Relaxed structures: Fm-3m Pt(100) on Fm-3m NaCl(100)

10 cells of Pt(100) on 5 of NaCl(100), with [021] along [01-3]; the film is strained by −0.2% and −0.2% in the plane and +0.5% along its normal. The learned potential PET-MAD placed the film on the substrate, for up to three pairs of terminations. DFT then relaxed up to 6 Å on each side of the interface, with the rest of the substrate held and the rest of the film rigid, and the same atoms of each slab alone.

The interface (Cl35Na35Pt60), relaxed in r2SCAN+rVV10:
130
Lattice="3.9255 7.8509 0 -7.8509 3.9255 0 0 0 43.2" pbc="T T F"
Cl -1.96 1.96 7.023
Cl -5.885 5.886 7.023
Cl -1.96 5.886 7.023
Cl 1.966 5.886 7.023
Cl -1.96 9.811 7.023
Na -7.848 3.925 7.129
Na -3.922 3.925 7.129
Na 0.003 3.924 7.129
Na -3.922 7.85 7.129
Na 0.003 7.85 7.129
Na -1.952 1.968 9.836
Na -5.877 5.893 9.836
Na -1.952 5.893 9.836
Na 1.974 5.893 9.836
Na -1.952 9.819 9.836
Cl -7.848 3.925 9.868
Cl -3.923 3.925 9.868
Cl 0.002 3.925 9.868
Cl -3.923 7.85 9.868
Cl 0.003 7.85 9.868
Na 0 0 12.635
Cl -1.963 1.963 12.635
Na -3.926 3.925 12.635
Na 0 3.925 12.635
Cl -5.888 5.888 12.635
Cl -1.963 5.888 12.635
Cl 1.963 5.888 12.635
Na -3.925 7.851 12.635
Na 0 7.851 12.635
Cl -1.963 9.814 12.635
Cl 0 0 15.41
Na -1.963 1.963 15.41
Cl -3.926 3.925 15.41
Cl 0 3.925 15.41
Na -5.888 5.888 15.41
Na -1.963 5.888 15.41
Na 1.963 5.888 15.41
Cl -3.925 7.851 15.41
Cl 0 7.851 15.41
Na -1.963 9.814 15.41
Na 0 0 18.186
Cl -1.963 1.963 18.186
Na -3.926 3.925 18.186
Na 0 3.925 18.186
Cl -5.888 5.888 18.186
Cl -1.963 5.888 18.186
Cl 1.963 5.888 18.186
Na -3.925 7.851 18.186
Na 0 7.851 18.186
Cl -1.963 9.814 18.186
Na -1.956 1.968 20.895
Cl -7.805 3.918 20.979
Cl -3.955 3.945 20.98
Cl 0.021 3.969 20.98
Na -5.89 5.919 20.954
Na -1.98 5.884 20.951
Na 1.994 5.905 20.954
Cl -0.007 7.819 20.98
Cl -3.917 7.858 20.976
Na -1.944 9.796 20.951
Cl -1.949 1.973 23.51
Na 0.029 0.074 23.782
Na -3.919 3.879 23.785
Na -0.044 3.947 23.782
Cl -2.018 5.932 23.8
Cl 2.057 5.873 23.803
Cl -5.837 5.979 23.803
Na 0.076 7.85 23.786
Na -3.905 7.868 23.772
Cl -1.971 9.755 23.8
Pt 2.786 5.604 26.245
Pt -2.695 6.243 26.239
Pt -5.523 6.698 26.245
Pt -2.236 9.068 26.24
Pt -5.842 3.957 26.544
Pt 0.044 5.921 26.544
Pt -0.742 0.464 26.584
Pt -0.383 3.17 26.586
Pt -3.089 3.528 26.583
Pt 0.478 8.673 26.581
Pt -3.88 7.879 28.155
Pt -4.704 2.381 28.438
Pt 1.302 4.329 28.362
Pt -1.531 4.785 28.44
Pt -4.249 5.211 28.362
Pt -6.979 5.535 28.441
Pt 1.622 7.06 28.439
Pt -1.21 7.516 28.358
Pt -3.511 10.551 28.359
Pt -1.916 1.996 28.514
Pt -5.842 3.957 30.345
Pt 0.046 5.921 30.345
Pt -2.715 6.342 30.336
Pt -5.421 6.719 30.336
Pt -2.337 9.047 30.335
Pt -5.043 9.426 30.335
Pt -0.732 0.398 30.367
Pt -0.319 3.18 30.368
Pt -3.101 3.593 30.367
Pt 0.411 8.662 30.367
Pt -1.916 1.996 32.302
Pt -4.664 2.388 32.302
Pt 1.225 4.351 32.302
Pt -1.523 4.743 32.302
Pt -4.271 5.136 32.302
Pt -7.019 5.529 32.302
Pt 1.617 7.099 32.302
Pt -1.131 7.491 32.302
Pt -3.878 7.884 32.302
Pt -3.486 10.632 32.302
Pt -0.737 0.425 34.271
Pt -0.345 3.173 34.271
Pt -3.093 3.566 34.271
Pt -5.841 3.958 34.271
Pt 0.048 5.921 34.271
Pt -2.7 6.314 34.271
Pt -5.448 6.706 34.271
Pt 0.44 8.669 34.271
Pt -2.308 9.061 34.271
Pt -5.055 9.454 34.271
Pt -1.914 1.997 36.191
Pt -4.662 2.39 36.191
Pt 1.227 4.353 36.191
Pt -1.521 4.745 36.191
Pt -4.269 5.138 36.191
Pt -7.017 5.53 36.191
Pt 1.619 7.1 36.191
Pt -1.129 7.493 36.191
Pt -3.877 7.885 36.191
Pt -3.484 10.633 36.191

The strained slab of Fm-3m Pt(100) alone (Pt60), relaxed in r2SCAN+rVV10:
60
Lattice="3.9255 7.8509 0 -7.8509 3.9255 0 0 0 23.04" pbc="T T F"
Pt -0.731 0.429 6.678
Pt -0.339 3.176 6.678
Pt -3.086 3.569 6.678
Pt -5.834 3.961 6.678
Pt 0.054 5.924 6.678
Pt -2.693 6.316 6.678
Pt -5.442 6.709 6.677
Pt 0.447 8.672 6.678
Pt -2.301 9.065 6.677
Pt -5.049 9.457 6.677
Pt -1.909 1.998 8.598
Pt -4.657 2.39 8.598
Pt 1.231 4.353 8.598
Pt -1.517 4.745 8.598
Pt -4.264 5.138 8.598
Pt -7.012 5.53 8.598
Pt 1.624 7.101 8.598
Pt -1.124 7.493 8.598
Pt -3.872 7.886 8.597
Pt -3.479 10.634 8.598
Pt -0.733 0.426 10.55
Pt -0.34 3.174 10.55
Pt -3.088 3.567 10.551
Pt -5.836 3.959 10.55
Pt 0.052 5.922 10.55
Pt -2.695 6.314 10.55
Pt -5.443 6.707 10.55
Pt 0.445 8.67 10.55
Pt -2.303 9.062 10.55
Pt -5.051 9.454 10.55
Pt -1.911 1.996 12.501
Pt -4.658 2.388 12.501
Pt 1.23 4.351 12.501
Pt -1.518 4.743 12.501
Pt -4.266 5.136 12.501
Pt -7.014 5.528 12.501
Pt 1.622 7.099 12.501
Pt -1.125 7.491 12.501
Pt -3.873 7.884 12.501
Pt -3.481 10.632 12.501
Pt -0.732 0.425 14.47
Pt -0.34 3.173 14.47
Pt -3.087 3.566 14.47
Pt -5.835 3.958 14.47
Pt 0.053 5.921 14.47
Pt -2.695 6.313 14.47
Pt -5.443 6.706 14.47
Pt 0.445 8.669 14.47
Pt -2.302 9.061 14.47
Pt -5.05 9.454 14.47
Pt -1.909 1.997 16.39
Pt -4.657 2.39 16.39
Pt 1.232 4.353 16.39
Pt -1.516 4.745 16.39
Pt -4.264 5.138 16.39
Pt -7.012 5.53 16.39
Pt 1.624 7.1 16.39
Pt -1.124 7.493 16.39
Pt -3.871 7.885 16.39
Pt -3.479 10.633 16.39
